Relaxed structures: Pm-3m KZnF3(110) on P-4m2 InGaP2(100) [zincblende (110)]

1 cell of KZnF3(110) on 1 of InGaP2(100), with [001] along [010]; the film is strained by +0.1% and −1.2% in the plane and +0.6% along its normal. The learned potential PET-MAD placed the film on the substrate, for up to three pairs of terminations. DFT then relaxed up to 6 Å on each side of the interface, with the rest of the substrate held and the rest of the film rigid, and the same atoms of each slab alone.

The interface (21 F, 6 Ga, 6 In, 7 K, 12 P and 7 Zn atoms), relaxed in r2SCAN+rVV10:
59
Lattice="3.9847 0 0 0 5.7092 0 0 0 57.6" pbc="T T F"
P 1.987 3.951 7.266
In 3.978 5.305 7.832
P 0.001 1.534 9.405
Ga 1.994 2.845 9.376
P 1.992 4.134 11.405
In 0.001 5.697 11.437
P 0 1.548 13.406
Ga 1.992 2.855 13.406
In 0 0 15.399
P 1.992 4.161 15.399
P 0 1.548 17.391
Ga 1.992 2.855 17.391
In 0 0 19.383
P 1.992 4.161 19.383
P 0 1.548 21.375
Ga 1.992 2.855 21.375
In 0 0 23.368
P 1.992 4.161 23.368
Ga 1.984 2.835 25.309
P 3.974 1.525 25.428
P 1.976 4.215 27.221
In 3.966 0.039 27.533
Ga 1.858 2.871 29.105
P 3.895 1.616 29.588
F 1.532 4.337 30.226
Zn 0.258 0.808 31.795
F 2.222 0.787 32.191
K 2.34 3.603 32.338
F 0.272 5.077 33.313
F 0.29 2.245 33.408
K 2.267 0.836 34.831
Zn 0.284 3.699 34.838
F 2.274 3.718 34.928
F 0.279 2.274 36.262
F 0.279 5.129 36.262
Zn 0.279 0.847 37.697
F 2.271 0.847 37.697
K 2.271 3.702 37.697
F 0.279 2.274 39.132
F 0.279 5.129 39.132
K 2.271 0.847 40.567
Zn 0.279 3.702 40.567
F 2.271 3.702 40.567
F 0.279 2.274 42.002
F 0.279 5.129 42.002
Zn 0.279 0.847 43.437
F 2.271 0.847 43.437
K 2.271 3.702 43.437
F 0.279 2.274 44.872
F 0.279 5.129 44.872
K 2.272 0.889 46.284
Zn 0.279 3.704 46.313
F 2.274 3.677 46.31
F 0.279 5.264 47.577
F 0.278 2.398 47.888
Zn 0.279 0.819 49.123
F 2.271 1.152 49.207
K 2.269 3.873 49.245
F 0.276 5.098 50.334

The strained slab of Pm-3m KZnF3(110) alone (21 F, 7 K and 7 Zn atoms), relaxed in r2SCAN+rVV10:
35
Lattice="3.9847 0 0 0 5.7092 0 0 0 33.6" pbc="T T F"
F 0.238 5.146 7.048
K 2.231 3.908 8.105
F 2.23 1.186 8.171
Zn 0.238 0.863 8.258
F 0.238 2.456 9.468
F 0.238 5.314 9.804
K 2.231 0.932 11.091
Zn 0.238 3.749 11.054
F 2.231 3.718 11.059
F 0.239 2.32 12.496
F 0.239 5.175 12.496
Zn 0.239 0.893 13.932
F 2.231 0.893 13.932
K 2.231 3.747 13.932
F 0.239 2.32 15.367
F 0.239 5.175 15.367
K 2.231 0.893 16.802
Zn 0.239 3.747 16.802
F 2.231 3.747 16.802
F 0.239 2.32 18.237
F 0.239 5.175 18.237
Zn 0.239 0.893 19.672
F 2.231 0.893 19.672
K 2.231 3.747 19.672
F 0.239 2.32 21.107
F 0.239 5.175 21.107
K 2.231 0.935 22.519
Zn 0.239 3.75 22.547
F 2.233 3.723 22.544
F 0.238 5.31 23.811
F 0.237 2.443 24.123
Zn 0.239 0.865 25.358
F 2.231 1.197 25.442
K 2.228 3.919 25.48
F 0.236 5.143 26.569

The interface (21 F, 6 Ga, 6 In, 7 K, 12 P and 7 Zn atoms), relaxed in r2SCAN+rVV10:
59
Lattice="3.9847 0 0 0 5.7092 0 0 0 57.6" pbc="T T F"
P 3.98 1.449 7.014
Ga 1.989 2.497 7.708
In 0.002 0.016 9.151
P 1.992 4.179 9.326
P 0.002 1.523 11.235
Ga 1.995 2.837 11.299
In 0 0 13.258
P 1.992 4.161 13.258
P 0 1.548 15.25
Ga 1.992 2.855 15.25
In 0 0 17.243
P 1.992 4.161 17.243
P 0 1.548 19.235
Ga 1.992 2.855 19.235
In 0 0 21.227
P 1.992 4.161 21.227
P 0 1.548 23.22
Ga 1.992 2.855 23.22
P 1.992 4.151 25.22
In 3.984 5.708 25.209
P 3.983 1.566 27.212
Ga 1.991 2.877 27.253
In 3.983 5.465 28.922
P 1.99 4.01 29.323
F 0.018 0.815 30.918
K 2.014 2.179 32.093
Zn 0.026 5.158 32.284
F 2.017 5.077 32.401
F 0.024 3.559 33.433
F 0.025 0.792 33.756
Zn 0.024 2.319 35.052
F 2.017 2.365 35.07
K 2.017 5.169 35.11
F 0.024 0.898 36.489
F 0.024 3.753 36.489
K 2.017 2.326 37.925
Zn 0.024 5.18 37.925
F 2.017 5.18 37.925
F 0.024 0.898 39.36
F 0.024 3.753 39.36
Zn 0.024 2.326 40.795
F 2.017 2.326 40.795
K 2.017 5.18 40.795
F 0.024 0.898 42.23
F 0.024 3.753 42.23
K 2.017 2.326 43.665
Zn 0.024 5.18 43.665
F 2.017 5.18 43.665
F 0.024 0.898 45.1
F 0.024 3.753 45.1
Zn 0.025 2.323 46.54
F 2.019 2.35 46.537
K 2.017 5.138 46.512
F 0.024 0.763 47.804
F 0.023 3.63 48.116
F 2.017 4.876 49.435
Zn 0.025 5.208 49.351
K 2.014 2.154 49.472
F 0.022 0.93 50.562
